Relaxed structures from a DFT study of interstitial Cu at the antiphase boundary on (110) in AlAs (F-43m)

They can include metastable forms and reference structures, such as a clean host or a free molecule. Learned potentials proposed many of the starting structures, and made any amorphous part.

A guest at one site (Al108As108Cu, charge +1), relaxed in r2SCAN:
217
Lattice="0 11.3577 0 -12.0466 0 0 0 0 36.3408" pbc="T T T"
Al -10.036 3.057 0.88
Al -6.019 3.061 0.887
Al -2.002 3.057 0.88
As -12.042 4.476 0.877
As -8.028 4.475 0.879
As -4.009 4.475 0.879
Al -10.033 8.744 0.886
Al -6.019 8.747 0.878
Al -2.004 8.744 0.886
As -12.042 10.16 0.898
As -8.026 10.161 0.875
As -4.011 10.161 0.875
Al -12.042 0.218 2.898
Al -8.02 0.218 2.87
Al -4.018 0.218 2.87
As -10.032 1.631 2.906
As -6.019 1.641 2.915
As -2.005 1.631 2.906
Al -12.042 5.911 2.858
Al -8.022 5.914 2.857
Al -4.015 5.914 2.857
As -10.034 7.323 2.908
As -6.019 7.326 2.899
As -2.004 7.323 2.908
Al -10.021 3.115 4.862
Al -6.019 3.09 4.905
Al -2.017 3.115 4.862
As -12.042 4.497 4.854
As -8.017 4.509 4.858
As -4.021 4.509 4.858
Al -10.017 8.746 4.913
Al -6.019 8.735 4.914
Al -2.021 8.747 4.913
As -12.042 10.133 4.907
As -8.016 10.155 4.866
As -4.021 10.155 4.866
As -9.991 1.565 6.802
As -2.046 1.566 6.803
Al -12.042 0.175 6.91
As -6.019 1.559 6.876
Al -12.042 5.773 6.949
As -10.035 7.23 6.889
As -6.019 7.2 6.898
As -2.004 7.23 6.889
Al -8.006 0.078 6.958
Al -4.031 0.079 6.958
Al -8.041 5.752 6.972
Al -3.997 5.752 6.972
Al -12.044 4.2 8.936
As -10.05 2.677 9.019
As -1.991 2.677 9.019
Al -8.008 4.182 8.978
Al -4.033 4.183 8.978
As -10.043 8.429 9.04
As -1.997 8.43 9.04
Al -12.043 9.898 9.028
Al -8.017 9.866 8.951
Al -4.023 9.866 8.951
As -6.02 2.697 9.061
As -6.02 8.39 9.051
Cu -12.043 1.131 9.272
Al -6.021 1.178 11.038
Al -10.052 6.876 11.012
Al -6.021 6.865 11.021
Al -1.99 6.876 11.012
Al -10.011 1.148 11.081
Al -2.031 1.149 11.081
As -12.044 5.447 11.055
As -8.04 5.465 11.067
As -4.002 5.465 11.068
As -8.016 11.11 11.072
As -4.026 11.11 11.073
As -12.045 11.06 11.226
As -10.037 2.628 13.035
As -6.021 2.627 13.027
As -2.006 2.628 13.036
As -10.021 8.273 13.045
As -6.021 8.287 13.034
As -2.021 8.273 13.045
Al -12.045 4.045 13.066
Al -8.027 4.046 13.069
Al -4.016 4.047 13.069
Al -8.024 9.708 13.082
Al -4.019 9.708 13.082
Al -12.045 9.628 13.216
Al -10.029 1.198 15.065
Al -6.021 1.202 15.057
Al -2.013 1.198 15.065
As -8.023 5.448 15.073
As -4.019 5.448 15.073
As -12.044 5.451 15.067
Al -10.029 6.858 15.074
Al -6.021 6.872 15.064
Al -2.013 6.858 15.075
As -12.045 11.146 15.111
As -8.026 11.136 15.066
As -4.016 11.136 15.066
As -10.036 2.614 17.071
As -6.021 2.609 17.071
As -2.006 2.614 17.072
Al -12.044 4.032 17.075
Al -8.026 4.03 17.08
Al -4.016 4.03 17.08
As -10.035 8.292 17.071
As -6.021 8.294 17.068
As -2.007 8.292 17.071
Al -12.044 9.709 17.104
Al -8.028 9.714 17.075
Al -4.014 9.714 17.076
Al -10.035 1.193 19.093
Al -6.021 1.191 19.091
Al -2.007 1.193 19.093
As -12.044 5.456 19.066
As -8.027 5.456 19.068
As -4.014 5.456 19.069
Al -10.035 6.872 19.092
Al -6.021 6.874 19.09
Al -2.006 6.872 19.092
As -12.044 11.137 19.085
As -8.029 11.133 19.068
As -4.013 11.133 19.068
As -10.036 2.618 21.102
As -6.021 2.616 21.101
As -2.006 2.618 21.102
Al -12.044 4.032 21.069
Al -8.028 4.032 21.071
Al -4.014 4.032 21.071
As -10.036 8.294 21.103
As -6.021 8.295 21.101
As -2.005 8.294 21.103
Al -12.044 9.709 21.081
Al -8.029 9.71 21.07
Al -4.013 9.71 21.071
Al -10.036 1.175 23.109
Al -6.02 1.174 23.108
Al -2.005 1.175 23.109
As -12.044 5.45 23.055
As -8.028 5.45 23.056
As -4.013 5.45 23.056
Al -10.036 6.852 23.11
Al -6.02 6.853 23.109
Al -2.005 6.852 23.11
As -12.044 11.13 23.063
As -8.028 11.129 23.055
As -4.013 11.129 23.055
As -10.036 2.712 25.066
As -6.02 2.711 25.065
As -2.005 2.712 25.066
As -10.036 8.39 25.066
As -6.02 8.391 25.065
As -2.005 8.39 25.066
Al -12.043 4.17 25.158
Al -8.028 4.169 25.159
Al -4.013 4.169 25.159
Al -12.043 9.847 25.164
Al -8.028 9.848 25.158
Al -4.012 9.848 25.158
Al -12.043 0.083 27.14
Al -8.027 0.083 27.135
Al -4.012 0.083 27.135
Al -12.043 5.762 27.135
Al -8.027 5.762 27.136
Al -4.012 5.762 27.136
As -10.035 1.541 27.228
As -6.02 1.541 27.228
As -2.004 1.541 27.228
As -10.035 7.22 27.229
As -6.02 7.22 27.228
As -2.004 7.22 27.229
Al -10.035 3.079 29.186
Al -6.019 3.079 29.186
Al -2.003 3.079 29.186
As -12.043 4.482 29.237
As -8.027 4.482 29.237
As -4.011 4.481 29.237
Al -10.035 8.758 29.187
Al -6.019 8.758 29.185
Al -2.004 8.758 29.187
As -12.043 10.161 29.242
As -8.027 10.161 29.237
As -4.012 10.161 29.237
Al -12.042 0.221 31.23
Al -8.027 0.221 31.223
Al -4.012 0.221 31.224
As -10.035 1.636 31.19
As -6.019 1.637 31.191
As -2.003 1.636 31.19
Al -12.042 5.901 31.223
Al -8.027 5.901 31.224
Al -4.011 5.901 31.224
As -10.035 7.316 31.192
As -6.019 7.315 31.19
As -2.004 7.316 31.192
Al -10.035 3.061 33.2
Al -6.019 3.062 33.202
Al -2.003 3.061 33.2
As -12.042 4.478 33.222
As -8.027 4.477 33.223
As -4.011 4.477 33.223
Al -10.034 8.739 33.204
Al -6.019 8.738 33.202
Al -2.004 8.739 33.204
As -12.042 10.155 33.232
As -8.026 10.155 33.223
As -4.012 10.155 33.223
Al -12.042 0.221 35.226
Al -8.026 0.223 35.212
Al -4.012 0.223 35.212
As -10.035 1.639 35.217
As -6.019 1.642 35.221
As -2.003 1.639 35.217
Al -12.042 5.9 35.215
Al -8.028 5.899 35.216
Al -4.01 5.899 35.216
As -10.035 7.319 35.223
As -6.019 7.317 35.22
As -2.003 7.319 35.223

A guest at one site (Al108As108Cu, charge +1), relaxed in r2SCAN:
217
Lattice="0 11.3577 0 -12.0466 0 0 0 0 36.3408" pbc="T T T"
Al -10.039 3.061 0.884
Al -6.024 3.059 0.888
Al -2.009 3.059 0.888
As -8.031 4.476 0.88
As -4.016 4.476 0.878
As -0.001 4.476 0.88
Al -10.039 8.739 0.886
Al -6.023 8.74 0.886
Al -2.009 8.74 0.886
As -8.032 10.156 0.877
As -4.016 10.157 0.879
As -0.001 10.156 0.877
Al -8.03 0.221 2.868
Al -4.016 0.22 2.872
Al -0.002 0.221 2.868
As -10.039 1.634 2.906
As -6.023 1.637 2.913
As -2.009 1.637 2.913
Al -8.03 5.903 2.869
Al -4.016 5.901 2.866
Al -0.002 5.903 2.869
As -10.039 7.315 2.909
As -6.023 7.316 2.909
As -2.009 7.316 2.909
Al -10.039 3.09 4.889
Al -6.023 3.081 4.906
Al -2.009 3.081 4.906
As -8.029 4.488 4.868
As -4.016 4.485 4.864
As -0.003 4.488 4.868
Al -10.039 8.759 4.902
Al -6.023 8.755 4.906
Al -2.009 8.755 4.906
As -8.031 10.16 4.864
As -4.016 10.16 4.87
As -0.002 10.16 4.864
As -10.039 1.531 6.835
As -6.024 1.548 6.876
As -2.008 1.549 6.877
As -10.039 7.225 6.875
As -6.025 7.217 6.876
As -2.008 7.217 6.876
Al -8.025 0.083 6.958
Al -4.016 0.09 6.961
Al -0.007 0.083 6.958
Al -12.041 5.766 6.964
Al -8.038 5.766 6.964
Al -4.016 5.76 6.96
Al -8.02 4.163 8.938
Al -4.016 4.175 8.94
Al -0.012 4.163 8.938
Al -8.032 9.863 8.947
Al -4.016 9.869 8.948
Al 0 9.863 8.947
As -10.039 2.68 9.042
As -6.018 2.707 9.048
As -2.014 2.707 9.048
As -10.039 8.404 9.031
As -6.023 8.405 9.03
As -2.009 8.405 9.03
Al -10.039 1.135 10.998
Al -6.018 1.179 11.01
Al -2.014 1.179 11.01
Al -10.039 6.925 11.013
Al -5.956 6.926 11.01
Al -2.076 6.926 11.01
As -4.016 5.442 11.058
As -7.981 5.491 11.066
As -0.051 5.491 11.066
As -8.02 11.124 11.062
As -4.016 11.129 11.063
As -0.012 11.124 11.062
Cu -10.039 4.225 11.213
As -10.039 2.596 13.035
As -6.012 2.613 13.019
As -2.019 2.613 13.019
As -10.039 8.308 13.038
As -6.022 8.308 13.037
As -2.01 8.308 13.037
Al -7.99 4.046 13.094
Al -4.016 4.047 13.072
Al -0.041 4.046 13.094
Al -8.031 9.724 13.062
Al -4.016 9.734 13.069
Al -0.001 9.724 13.062
Al -10.039 1.168 15.117
Al -6.018 1.21 15.058
Al -2.014 1.21 15.058
As -8.032 5.469 15.072
As -4.016 5.462 15.065
As 0 5.469 15.072
Al -10.039 6.886 15.059
Al -6.019 6.883 15.059
Al -2.013 6.883 15.059
As -8.023 11.142 15.059
As -4.016 11.145 15.067
As -0.009 11.142 15.059
As -10.039 2.634 17.072
As -6.022 2.623 17.066
As -2.01 2.623 17.066
Al -8.024 4.046 17.077
Al -4.016 4.045 17.074
Al -0.008 4.046 17.077
As -10.039 8.303 17.064
As -6.023 8.303 17.064
As -2.009 8.303 17.064
Al -8.03 9.721 17.073
Al -4.016 9.724 17.073
Al -0.002 9.721 17.073
Al -10.039 1.2 19.092
Al -6.023 1.202 19.088
Al -2.009 1.202 19.088
As -8.031 5.466 19.066
As -4.016 5.466 19.064
As -0.001 5.466 19.066
Al -10.039 6.883 19.087
Al -6.023 6.883 19.087
Al -2.009 6.883 19.087
As -8.031 11.143 19.063
As -4.016 11.143 19.065
As -0.001 11.143 19.063
As -10.039 2.625 21.098
As -6.023 2.624 21.097
As -2.008 2.624 21.097
Al -8.031 4.04 21.068
Al -4.016 4.04 21.067
Al -0.001 4.04 21.068
As -10.039 8.303 21.097
As -6.024 8.303 21.098
As -2.008 8.303 21.098
Al -8.031 9.718 21.067
Al -4.016 9.719 21.068
Al -0.001 9.718 21.067
Al -10.039 1.181 23.107
Al -6.024 1.181 23.107
Al -2.008 1.181 23.107
As -8.032 5.457 23.053
As -4.016 5.457 23.052
As 0 5.457 23.053
Al -10.039 6.86 23.106
Al -6.024 6.86 23.106
Al -2.008 6.86 23.106
As -8.031 11.136 23.052
As -4.016 11.136 23.053
As -0.001 11.136 23.052
As -10.039 2.717 25.063
As -6.024 2.717 25.063
As -2.008 2.717 25.063
As -10.039 8.396 25.062
As -6.024 8.396 25.063
As -2.008 8.396 25.063
Al -8.031 4.175 25.157
Al -4.016 4.175 25.157
Al -0.001 4.175 25.157
Al -8.031 9.854 25.156
Al -4.016 9.854 25.157
Al 0 9.854 25.156
Al -8.032 0.087 27.134
Al -4.016 0.087 27.135
Al -0.001 0.087 27.134
Al -8.032 5.766 27.135
Al -4.016 5.766 27.134
Al -0.001 5.766 27.135
As -10.039 1.545 27.225
As -6.024 1.545 27.225
As -2.008 1.545 27.225
As -10.039 7.224 27.225
As -6.024 7.224 27.225
As -2.008 7.224 27.225
Al -10.039 3.082 29.186
Al -6.024 3.082 29.186
Al -2.008 3.082 29.186
As -8.032 4.485 29.235
As -4.016 4.485 29.235
As -0.001 4.485 29.235
Al -10.039 8.761 29.186
Al -6.024 8.761 29.186
Al -2.008 8.761 29.186
As -8.032 10.164 29.234
As -4.016 10.164 29.235
As -0.001 10.164 29.234
Al -8.032 0.223 31.224
Al -4.016 0.223 31.224
Al -0.001 0.223 31.224
As -10.039 1.638 31.189
As -6.024 1.639 31.189
As -2.008 1.639 31.189
Al -8.032 5.902 31.224
Al -4.016 5.902 31.224
Al -0.001 5.902 31.224
As -10.039 7.317 31.189
As -6.024 7.317 31.189
As -2.008 7.317 31.189
Al -10.039 3.061 33.203
Al -6.024 3.061 33.204
Al -2.008 3.061 33.204
As -8.032 4.478 33.223
As -4.016 4.477 33.222
As -0.001 4.478 33.223
Al -10.039 8.739 33.204
Al -6.024 8.74 33.204
Al -2.008 8.74 33.204
As -8.032 10.156 33.222
As -4.016 10.156 33.222
As -0.001 10.156 33.222
Al -8.032 0.221 35.216
Al -4.016 0.221 35.217
Al -0.001 0.221 35.216
As -10.039 1.639 35.218
As -6.024 1.639 35.221
As -2.008 1.639 35.221
Al -8.031 5.899 35.217
Al -4.016 5.899 35.216
Al -0.001 5.899 35.217
As -10.039 7.318 35.22
As -6.024 7.318 35.22
As -2.009 7.318 35.22

A guest at one site (Al108As108Cu, charge +1), relaxed in r2SCAN:
217
Lattice="0 11.3577 0 -12.0466 0 0 0 0 36.3408" pbc="T T T"
Al -10.037 3.063 0.87
Al -6.024 3.055 0.879
Al -2.01 3.063 0.87
As -8.028 4.474 0.871
As -4.02 4.474 0.871
As -0.001 4.476 0.882
Al -10.038 8.732 0.883
Al -6.024 8.735 0.884
Al -2.01 8.732 0.883
As 0 10.148 0.86
As -8.032 10.152 0.879
As -4.016 10.152 0.879
Al -0.001 0.237 2.825
Al -8.028 0.221 2.864
Al -4.02 0.221 2.864
As -10.035 1.638 2.892
As -6.024 1.638 2.908
As -2.012 1.638 2.892
Al -8.024 5.893 2.861
Al -4.023 5.893 2.861
Al -0.001 5.892 2.878
As -10.034 7.302 2.906
As -6.024 7.317 2.913
As -2.013 7.302 2.906
As -0.001 10.115 4.773
Al -10.032 3.083 4.878
Al -6.024 3.072 4.907
Al -2.016 3.083 4.878
As -8.026 4.483 4.865
As -4.021 4.483 4.865
As -0.001 4.476 4.89
Al -10.018 8.74 4.897
Al -2.03 8.74 4.897
Al -6.024 8.763 4.908
As -8.032 10.172 4.87
As -4.016 10.172 4.87
As -9.998 1.511 6.834
As -2.049 1.511 6.834
As -6.024 1.549 6.89
As -10.035 7.236 6.886
As -6.024 7.241 6.882
As -2.012 7.236 6.886
Al -0.001 11.267 6.886
Al -7.989 0.033 7.003
Al -4.059 0.033 7.003
Al -8.027 5.78 6.95
Al -4.02 5.78 6.95
Al -0.001 5.791 6.969
Cu -0.001 2.128 7.978
Al -7.989 4.227 8.948
Al -4.059 4.227 8.948
Al -8.027 9.837 9.001
Al -4.02 9.837 9.001
Al -0.001 9.827 8.982
As -9.998 2.748 9.117
As -6.024 2.711 9.061
As -2.05 2.748 9.118
Al -0.001 4.349 9.064
As -10.035 8.382 9.066
As -6.024 8.376 9.069
As -2.012 8.382 9.066
Al -6.024 1.188 11.044
Al -6.024 6.855 11.043
Al -10.032 1.177 11.073
Al -2.016 1.177 11.073
As -8.032 5.445 11.081
As -4.016 5.445 11.081
Al -10.018 6.877 11.054
Al -2.029 6.877 11.054
As -8.026 11.134 11.086
As -4.021 11.134 11.086
As -0.001 11.141 11.061
As -0.001 5.502 11.177
As -6.024 2.622 13.043
As -10.034 8.316 13.045
As -6.024 8.3 13.038
As -2.013 8.316 13.045
As -10.035 2.622 13.059
As -2.012 2.622 13.059
Al -8.028 4.038 13.087
Al -4.02 4.038 13.087
Al -0.001 4.023 13.126
Al -8.025 9.724 13.09
Al -4.023 9.724 13.09
Al -0.001 9.725 13.073
Al -10.037 1.196 15.081
Al -6.024 1.205 15.072
Al -2.01 1.196 15.081
As -8.032 5.466 15.072
As -4.016 5.466 15.072
As -0.001 5.469 15.091
Al -10.038 6.885 15.068
Al -6.024 6.882 15.067
Al -2.01 6.885 15.068
As -8.028 11.143 15.08
As -4.02 11.143 15.08
As -0.001 11.141 15.069
As -10.039 2.624 17.079
As -6.024 2.626 17.075
As -2.008 2.624 17.079
Al -8.032 4.044 17.079
Al -4.016 4.044 17.079
Al -0.001 4.042 17.091
As -10.039 8.302 17.075
As -6.024 8.299 17.074
As -2.009 8.302 17.075
Al -8.03 9.719 17.083
Al -4.018 9.719 17.083
Al -0.001 9.719 17.076
Al -10.039 1.2 19.095
Al -6.024 1.202 19.092
Al -2.009 1.2 19.095
As -8.032 5.464 19.071
As -4.016 5.464 19.071
As -0.001 5.465 19.079
Al -10.039 6.881 19.093
Al -6.024 6.879 19.093
Al -2.009 6.881 19.093
As -8.031 11.143 19.073
As -4.017 11.143 19.073
As -0.001 11.142 19.068
As -10.039 2.623 21.105
As -6.024 2.624 21.104
As -2.008 2.623 21.105
Al -8.032 4.038 21.07
Al -4.016 4.038 21.07
Al 0 4.038 21.075
As -10.039 8.303 21.104
As -6.024 8.302 21.103
As -2.009 8.303 21.104
Al -8.031 9.717 21.072
Al -4.017 9.717 21.072
Al -0.001 9.717 21.069
Al -10.039 1.179 23.109
Al -6.024 1.18 23.108
Al -2.008 1.179 23.109
As -8.032 5.456 23.056
As -4.016 5.456 23.056
As 0 5.456 23.06
Al -10.039 6.859 23.108
Al -6.024 6.858 23.108
Al -2.008 6.859 23.108
As -8.031 11.135 23.057
As -4.016 11.135 23.057
As 0 11.134 23.055
As -10.039 2.716 25.065
As -6.024 2.716 25.065
As -2.008 2.716 25.065
As -10.039 8.395 25.065
As -6.024 8.395 25.065
As -2.008 8.395 25.065
Al -8.032 4.174 25.157
Al -4.016 4.174 25.157
Al 0 4.173 25.16
Al -8.031 9.852 25.158
Al -4.016 9.852 25.158
Al 0 9.852 25.156
Al -8.032 0.086 27.135
Al -4.016 0.086 27.135
Al 0 0.086 27.132
Al -8.031 5.765 27.134
Al -4.016 5.765 27.134
Al 0 5.765 27.136
As -10.039 1.544 27.227
As -6.024 1.543 27.227
As -2.008 1.544 27.227
As -10.039 7.222 27.227
As -6.024 7.223 27.227
As -2.008 7.222 27.227
Al -10.039 3.081 29.183
Al -6.024 3.08 29.184
Al -2.008 3.081 29.183
As -8.031 4.483 29.234
As -4.016 4.483 29.234
As 0 4.483 29.237
Al -10.039 8.759 29.184
Al -6.024 8.759 29.184
Al -2.008 8.759 29.184
As -8.032 10.161 29.236
As -4.016 10.161 29.236
As 0 10.161 29.232
Al -8.032 0.221 31.221
Al -4.016 0.221 31.221
Al 0 0.222 31.216
As -10.039 1.636 31.187
As -6.024 1.636 31.188
As -2.008 1.636 31.187
Al -8.031 5.9 31.22
Al -4.017 5.9 31.22
Al 0 5.9 31.223
As -10.039 7.314 31.188
As -6.024 7.315 31.189
As -2.009 7.314 31.188
Al -10.039 3.059 33.197
Al -6.024 3.057 33.199
Al -2.009 3.059 33.197
As -8.031 4.474 33.219
As -4.017 4.474 33.219
As 0 4.475 33.224
Al -10.039 8.737 33.198
Al -6.024 8.738 33.199
Al -2.009 8.737 33.198
As -8.032 10.153 33.221
As -4.016 10.153 33.221
As 0 10.152 33.213
Al -8.032 0.216 35.213
Al -4.016 0.216 35.213
Al 0 0.218 35.201
As -10.039 1.636 35.213
As -6.024 1.633 35.217
As -2.008 1.636 35.213
Al -8.03 5.898 35.209
Al -4.018 5.898 35.209
Al -0.001 5.898 35.215
As -10.039 7.315 35.217
As -6.024 7.318 35.218
As -2.009 7.315 35.217
